Relaxed point defects in MgTa2N3 (P63/mcm)

Each is one defect in a periodic cell, named by the atoms that it adds and removes. Nearby atoms may have rearranged, and its site needn't be the most stable one. Unless it was free, the lattice is the bulk crystal's, which may come from another functional.

One interstitial F atom (FMg16N48Ta32, charge -1), loosely relaxed in r2SCAN:
97
Lattice="10.4149 0 0 5.2074 9.0196 0 0 0 10.4452" pbc="T T T"
Mg 7.826 1.495 0.004
Mg 5.214 3.007 0.012
Ta 7.802 4.484 0.016
Ta 13.008 4.536 0.009
Mg 10.422 6.018 0.014
Mg 13.029 7.525 0.005
F 2.065 0.004 0.557
N 8.717 0 1.247
N 3.463 3.018 1.25
N 6.11 1.497 1.262
N 11.136 1.574 1.314
N 8.657 3.03 1.254
N 6.086 4.508 1.257
N 11.296 4.513 1.257
N 8.67 5.998 1.257
N 13.862 5.986 1.257
N 5.93 7.445 1.307
N 11.319 7.523 1.26
N 9.116 9.009 1.373
Ta 1.664 0.001 2.649
Ta 4.374 1.525 2.636
Ta 9.505 1.54 2.635
Ta 6.935 3.006 2.627
Ta 12.123 2.996 2.621
Ta 4.341 4.499 2.622
Ta 9.549 4.519 2.625
Ta 6.913 6.029 2.618
Ta 12.14 6.018 2.624
Ta 9.586 7.498 2.642
Ta 14.718 7.487 2.636
Ta 12.177 9.018 2.623
N 3.473 0.001 3.973
N 8.676 0.002 3.989
N 6.08 1.506 3.998
N 11.254 1.499 3.991
N 3.457 3.021 3.988
N 8.658 3.034 3.995
N 6.088 4.511 3.984
N 11.295 4.508 3.984
N 8.661 5.995 3.985
N 13.867 5.986 3.988
N 6.048 7.52 3.995
N 11.289 7.512 4
Ta 5.198 0 5.192
Ta 10.404 0 5.21
Mg 2.599 1.505 5.212
Mg 7.8 1.503 5.235
Mg 5.203 3.007 5.233
Mg 10.401 3.012 5.228
Ta 7.801 4.512 5.228
Ta 13.011 4.504 5.218
Mg 5.192 6.006 5.227
Mg 10.409 6.01 5.233
Mg 7.807 7.513 5.213
Mg 13.009 7.516 5.234
N 6.912 9.018 6.407
N 4.347 1.486 6.463
N 9.531 1.502 6.456
N 6.945 3.026 6.479
N 12.15 3.03 6.463
N 4.309 4.503 6.475
N 9.517 4.512 6.475
N 6.939 5.992 6.459
N 12.15 5.994 6.471
N 9.558 7.533 6.466
N 14.74 7.518 6.458
N 12.115 9.018 6.471
Ta 3.44 -0.001 7.801
Ta 6.08 1.51 7.831
Ta 11.264 1.516 7.78
Ta 3.472 2.995 7.827
Ta 8.677 2.998 7.837
Ta 6.055 4.504 7.835
Ta 11.265 4.516 7.834
Ta 8.677 6.019 7.825
Ta 13.878 6.016 7.833
Ta 6.058 7.493 7.783
Ta 11.291 7.502 7.831
Ta 13.872 9.018 7.822
N 6.841 9.018 8.934
N 4.341 1.491 9.194
N 9.558 1.476 9.195
N 6.948 3.02 9.206
N 12.144 3.037 9.187
N 4.308 4.506 9.198
N 9.514 4.514 9.2
N 6.936 5.985 9.193
N 12.152 6.003 9.211
N 9.55 7.535 9.191
N 14.767 7.543 9.189
N 12.177 9.018 9.168
Ta 0.026 0.002 10.442
Ta 5.238 0.008 10.407
Mg 2.647 1.635 10.384
Mg 10.399 3.016 10.438
Mg 5.192 6.005 10.437
Mg 7.857 7.389 10.39

One interstitial F atom (FMg16N48Ta32, atomic moments summing to 0.8 μB), loosely relaxed in r2SCAN:
97
Lattice="10.4149 0 0 5.2074 9.0196 0 0 0 10.4452" pbc="T T T"
Mg 2.602 1.502 0.023
Ta 7.81 4.511 0.004
N 6.113 1.484 1.224
N 11.19 1.463 1.209
N 8.67 3.023 1.23
N 3.485 3.103 1.203
N 6.091 4.506 1.238
N 11.28 4.556 1.215
N 8.668 5.997 1.236
N 13.874 5.996 1.235
N 6.036 7.491 1.218
N 11.271 7.537 1.229
N 8.759 8.961 1.208
N 13.906 9.017 1.231
Ta 6.978 0 2.603
F 2.599 1.502 2.595
Ta 4.543 1.496 2.598
Ta 9.52 1.521 2.601
Ta 6.961 3.001 2.604
Ta 12.066 3.199 2.606
Ta 4.36 4.52 2.604
Ta 9.552 4.524 2.602
Ta 6.927 6.008 2.602
Ta 12.131 6.051 2.601
Ta 9.55 7.494 2.603
Ta 14.731 7.484 2.603
Ta 6.822 8.849 2.601
N 6.111 1.482 3.985
N 11.193 1.464 3.997
N 8.674 3.023 3.972
N 3.484 3.101 3.995
N 6.095 4.51 3.97
N 11.277 4.555 3.986
N 8.67 5.997 3.969
N 13.875 5.996 3.97
N 6.037 7.492 3.988
N 11.272 7.535 3.973
N 8.757 8.963 3.999
N 13.907 9.016 3.972
Mg 2.601 1.503 5.183
Mg 7.812 1.505 5.222
Mg 5.212 3.014 5.225
Mg 10.408 3.011 5.227
Ta 7.812 4.509 5.201
Mg 5.207 6.009 5.224
Mg 10.414 6.012 5.222
Mg 7.812 7.507 5.225
Mg 13.017 7.516 5.213
Ta 10.387 0.012 5.251
Ta 2.627 4.527 5.251
Ta 10.414 8.992 5.256
N 4.345 1.488 6.457
N 9.546 1.49 6.469
N 1.747 3.023 6.461
N 6.955 3.026 6.465
N 4.33 4.514 6.477
N 9.522 4.509 6.466
N 6.955 5.995 6.461
N 12.152 6.01 6.47
N 9.561 7.525 6.472
N 14.754 7.524 6.473
N 6.92 9.018 6.463
N 12.141 9.016 6.474
Ta 3.459 0.003 7.824
Ta 0.877 1.51 7.823
Ta 6.081 1.515 7.823
Ta 3.478 2.989 7.827
Ta 8.682 2.998 7.828
Ta 6.071 4.512 7.822
Ta 11.269 4.51 7.824
Ta 8.681 6.015 7.824
Ta 13.891 6.023 7.823
Ta 6.084 7.498 7.827
Ta 11.296 7.498 7.827
Ta 13.873 9.018 7.827
N 1.715 0 9.189
N 6.939 0.001 9.175
N 4.346 1.49 9.194
N 9.545 1.492 9.18
N 1.745 3.023 9.189
N 6.951 3.026 9.184
N 4.323 4.516 9.175
N 9.523 4.511 9.182
N 6.952 5.993 9.19
N 12.154 6.01 9.182
N 9.554 7.52 9.177
N 14.755 7.52 9.177
Ta 10.384 0.016 10.395
Mg 7.808 1.505 10.43
Mg 5.215 3.013 10.423
Mg 10.404 3.01 10.422
Ta 2.626 4.523 10.402
Mg 5.207 6.01 10.428
Mg 10.412 6.014 10.427
Mg 7.81 7.507 10.426
Mg 13.016 7.516 10.438
Ta 10.412 8.991 10.383

One interstitial F atom (FMg32N96Ta64, charge +1), loosely relaxed in r2SCAN:
193
Lattice="13.0186 -4.5098 0 2.6037 13.5293 0 7.8112 4.5098 10.4452" pbc="T T T"
Mg 7.81 -1.507 0.001
Mg 7.81 1.51 0.002
Mg 13.021 1.502 0.001
Mg 5.209 3.01 -0.001
Mg 10.409 3.011 0.002
Ta 7.809 4.512 0.003
Mg 5.21 6.014 -0.001
Mg 10.411 6.014 -0.001
Mg 7.809 7.514 -0.001
N 13.904 -2.976 1.206
N 11.256 -1.457 1.239
N 3.526 0 1.24
N 8.693 0.005 1.248
N 13.915 0.005 1.25
N 6.07 1.489 1.246
N 11.271 1.494 1.248
N 3.465 3.035 1.247
N 8.667 3.027 1.248
N 13.875 3.02 1.244
N 6.098 4.511 1.248
N 11.297 4.507 1.246
N 3.465 5.996 1.247
N 8.666 5.994 1.248
N 13.858 5.966 1.24
N 6.067 7.531 1.246
N 11.261 7.536 1.247
N 3.501 9.011 1.25
N 8.697 9.017 1.247
N 13.851 9.019 1.206
N 6.068 10.493 1.25
N 11.264 10.5 1.25
N 3.49 11.994 1.202
N 8.673 12.043 1.244
Ta 14.754 -1.507 2.612
Ta 6.956 0.004 2.612
Ta 12.166 0.028 2.612
Ta 4.358 1.533 2.61
Ta 9.536 1.521 2.61
Ta 14.752 1.513 2.61
Ta 6.941 3.001 2.612
Ta 12.14 2.997 2.612
Ta 4.357 4.515 2.611
Ta 9.552 4.509 2.612
Ta 14.769 4.481 2.611
Ta 6.936 6.025 2.61
Ta 12.116 6.012 2.61
Ta 14.649 7.335 2.611
Ta 4.337 7.499 2.612
Ta 9.534 7.503 2.611
Ta 6.959 9.014 2.612
Ta 12.154 9.018 2.612
F 15.624 9.017 2.611
Ta 4.338 10.525 2.611
Ta 9.54 10.53 2.61
Ta 14.652 10.7 2.61
Ta 6.961 11.998 2.611
Ta 12.119 12.027 2.612
Ta 4.549 13.53 2.612
N 8.694 0.005 3.976
N 13.916 0.005 3.974
N 6.07 1.49 3.977
N 11.27 1.493 3.976
N 16.483 1.486 3.977
N 3.466 3.034 3.975
N 8.668 3.026 3.973
N 13.875 3.018 3.978
N 6.097 4.512 3.976
N 11.297 4.507 3.977
N 16.518 4.502 3.975
N 8.666 5.994 3.976
N 13.858 5.965 3.984
N 6.067 7.53 3.976
N 11.261 7.535 3.975
N 16.509 7.484 4.022
N 8.697 9.018 3.977
N 13.851 9.016 4.018
N 6.068 10.494 3.975
N 11.264 10.499 3.974
N 16.51 10.551 4.018
N 8.674 12.042 3.978
N 13.86 12.072 3.983
N 6.13 13.53 3.984
Ta 15.629 0.008 5.228
Mg 7.81 1.51 5.22
Mg 13.021 1.502 5.222
Mg 5.209 3.01 5.223
Mg 10.409 3.011 5.22
Mg 15.624 3.004 5.224
Ta 7.809 4.513 5.219
Ta 13.01 4.494 5.24
Mg 5.21 6.014 5.223
Mg 10.41 6.013 5.223
Mg 15.637 6 5.239
Mg 7.809 7.514 5.223
Mg 13.001 7.521 5.239
Mg 18.229 7.496 5.24
Ta 5.213 9.01 5.226
Ta 10.404 9.017 5.228
Mg 7.812 10.52 5.224
Mg 13.003 10.515 5.238
Mg 18.231 10.541 5.239
Mg 10.415 12.022 5.222
Mg 15.637 12.035 5.238
Ta 7.829 13.529 5.24
Ta 13.01 13.544 5.241
Ta 15.624 9.017 5.26
N 17.338 0.002 6.471
N 9.553 1.492 6.466
N 14.765 1.488 6.471
N 6.954 3.026 6.47
N 12.157 3.019 6.47
N 17.371 3.023 6.473
N 9.524 4.51 6.47
N 14.734 4.506 6.472
N 6.954 5.994 6.471
N 12.157 5.993 6.471
N 17.375 5.984 6.484
N 9.555 7.534 6.47
N 14.762 7.528 6.474
N 6.922 9.016 6.473
N 12.119 9.019 6.482
N 17.344 9.019 6.474
N 9.555 10.505 6.471
N 14.761 10.51 6.473
N 19.975 10.507 6.471
N 6.956 12.042 6.472
N 12.158 12.043 6.468
N 17.374 12.053 6.482
N 9.533 13.53 6.47
N 14.736 13.532 6.468
Ta 19.078 0 7.83
Ta 11.292 1.514 7.829
Ta 16.495 1.516 7.833
Ta 8.687 2.992 7.83
Ta 13.894 2.992 7.835
Ta 19.101 2.993 7.838
Ta 11.267 4.51 7.834
Ta 16.476 4.508 7.837
Ta 8.687 6.026 7.83
Ta 13.893 6.026 7.833
Ta 19.102 6.024 7.838
Ta 11.288 7.505 7.835
Ta 16.498 7.502 7.841
Ta 8.665 9.021 7.833
Ta 13.87 9.019 7.837
Ta 19.079 9.02 7.833
Ta 11.287 10.536 7.834
Ta 16.498 10.537 7.837
Ta 8.687 12.011 7.835
Ta 13.894 12.012 7.831
Ta 19.1 12.016 7.835
Ta 11.268 13.527 7.829
Ta 16.476 13.531 7.834
Ta 8.686 15.046 7.834
N 14.762 1.486 9.197
N 19.97 1.489 9.195
N 12.163 3.023 9.195
N 17.365 3.025 9.199
N 9.532 4.509 9.193
N 14.74 4.511 9.196
N 19.942 4.513 9.199
N 12.164 5.997 9.197
N 17.365 6 9.202
N 9.562 7.544 9.184
N 14.764 7.536 9.197
N 19.967 7.529 9.196
N 12.131 9.022 9.195
N 17.336 9.02 9.197
N 9.557 10.507 9.197
N 14.765 10.503 9.196
N 19.969 10.503 9.197
N 12.162 12.043 9.192
N 17.366 12.044 9.196
N 9.526 13.527 9.195
N 14.734 13.528 9.192
N 19.93 13.53 9.184
N 12.168 15.003 9.183
N 9.555 16.548 9.193
Mg 18.211 1.496 10.43
Mg 20.844 3.016 10.43
Ta 7.812 4.507 10.409
Ta 13.036 4.51 10.427
Ta 18.217 4.525 10.43
Mg 10.419 6.032 10.429
Ta 10.422 9.028 10.439
Ta 20.821 9.004 10.427
Mg 10.417 12.024 10.444
Mg 20.811 12.031 10.429
Ta 13.024 13.519 10.439
Ta 18.215 13.527 10.439
Mg 10.431 15.02 10.428
Mg 15.623 15.03 10.444
Mg 13.022 16.515 10.428
